Relaxed structures: Imma Zn2SnO4(101) [spinel (111)] on Fm-3m HfO2(111)

2 cells of Zn2SnO4(101) on 6 of HfO2(111), with [1-1-1] along [1-21]; the film is strained by +1.5% and −1.1% in the plane and −0.1% along its normal. The learned potential PET-MAD placed the film on the substrate, for up to three pairs of terminations. DFT then relaxed up to 6 Å on each side of the interface, with the rest of the substrate held and the rest of the film rigid, and the same atoms of each slab alone.

The strained slab of Imma Zn2SnO4(101) [spinel (111)] alone (80 O, 20 Sn and 40 Zn atoms), relaxed in r2SCAN+rVV10:
140
Lattice="0 6.1702 0 -10.6871 0 0 0 0 38.4" pbc="T T F"
Zn -6.861 4.362 7.166
Zn -8.751 1.147 8.098
O -7.736 2.815 8.107
O -5.269 4.125 8.122
Zn -3.339 4.162 8.071
O -7.806 5.65 8.146
O -2.49 2.544 8.214
O -2.463 5.799 8.198
O -10.57 1.119 8.256
O -5.191 1.111 8.338
O -10.431 4.268 8.284
Zn -0.732 2.688 9.164
Sn -3.365 1.105 9.28
Sn -0.711 5.768 9.279
Sn -6.022 2.616 9.396
Sn -8.773 4.215 9.411
Zn -6.013 5.773 9.497
O -1.648 1.04 10.475
O -6.879 1.16 10.533
O -4.312 2.597 10.538
O -9.616 2.77 10.528
O -6.957 4.159 10.45
O -1.455 4.239 10.485
O -9.646 5.682 10.545
O -4.283 5.856 10.533
Zn -3.292 4.254 11.149
Zn -8.746 1.161 11.18
Zn -5.138 1.077 11.827
Zn -10.583 4.122 11.795
Zn -1.685 0.935 12.464
Zn -7.037 4.031 12.541
O -3.571 0.973 13.13
O -8.741 1.062 13.129
O -6.061 2.413 13.132
O -0.717 2.616 13.121
O -8.915 4.058 13.13
O -3.397 4.147 13.129
O -0.718 5.498 13.132
O -6.061 5.701 13.121
Sn -6.996 0.997 14.281
Sn -9.668 2.54 14.28
Zn -4.325 2.54 14.28
Sn -1.653 4.082 14.281
Zn -9.668 5.625 14.28
Sn -4.324 5.625 14.28
O -5.252 0.931 15.432
O -10.424 1.022 15.429
O -7.933 2.463 15.441
O -2.591 2.667 15.429
O -10.596 4.016 15.432
O -5.08 4.107 15.429
O -2.59 5.548 15.441
O -7.934 5.752 15.429
Zn -1.611 1.06 16.037
Zn -6.955 4.145 16.037
Zn -8.807 0.951 16.74
Zn -3.464 4.036 16.74
Zn -5.311 0.842 17.442
Zn -10.655 3.927 17.442
O -7.188 0.879 18.048
O -1.67 0.968 18.047
O -9.678 2.319 18.05
O -4.333 2.522 18.039
O -1.844 3.964 18.048
O -7.013 4.053 18.047
O -4.334 5.404 18.05
O -9.677 5.607 18.039
Sn -10.612 0.904 19.199
Zn -7.941 2.446 19.198
Sn -2.597 2.446 19.198
Sn -5.269 3.989 19.199
Sn -7.941 5.531 19.198
Zn -2.598 5.532 19.198
O -8.868 0.838 20.35
O -3.353 0.928 20.347
O -6.207 2.573 20.347
O -3.525 3.923 20.35
O -8.697 4.013 20.347
O -0.864 5.659 20.347
O -0.863 2.369 20.359
O -6.206 5.454 20.359
Zn -5.228 0.966 20.955
Zn -10.571 4.051 20.955
Zn -1.737 0.857 21.658
Zn -7.08 3.942 21.658
Zn -8.928 0.748 22.36
Zn -3.584 3.834 22.36
O -0.117 0.785 22.966
O -5.286 0.874 22.965
O -2.607 2.225 22.968
O -7.95 2.429 22.957
O -5.461 3.871 22.966
O -10.63 3.959 22.965
O -7.95 5.311 22.968
O -2.606 5.514 22.957
Sn -3.542 0.81 24.117
Sn -6.214 2.353 24.116
Zn -0.871 2.353 24.116
Sn -8.885 3.895 24.117
Zn -6.214 5.438 24.116
Sn -0.87 5.438 24.116
O -1.798 0.744 25.268
O -6.97 0.834 25.265
O -4.479 2.276 25.277
O -9.824 2.48 25.265
O -7.141 3.829 25.268
O -1.626 3.919 25.265
O -9.823 5.361 25.277
O -4.48 5.565 25.265
Zn -8.844 0.872 25.873
Zn -3.5 3.957 25.873
Zn -5.399 0.729 26.576
Zn -10.653 3.854 26.606
Zn -1.799 0.643 27.229
Zn -7.25 3.719 27.259
O -0.898 2.297 27.842
O -6.224 5.38 27.848
O -3.667 0.647 27.858
O -8.887 0.771 27.89
O -6.251 2.122 27.852
O -9.09 3.746 27.899
O -0.931 5.202 27.857
O -3.586 3.813 27.953
Zn -4.532 2.197 28.903
Sn -1.765 3.76 28.992
Sn -4.522 5.36 29.006
Sn -7.181 0.699 29.102
Sn -9.825 2.203 29.1
Zn -9.804 5.284 29.227
O -10.651 0.68 30.124
O -5.355 0.7 30.052
O -0.102 3.701 30.105
O -8.079 2.175 30.187
O -8.055 5.431 30.174
Zn -1.773 0.659 30.339
O -2.733 2.316 30.26
O -5.284 3.852 30.283
O -2.802 5.167 30.303
Zn -7.215 3.814 30.353
Zn -3.682 3.618 31.206
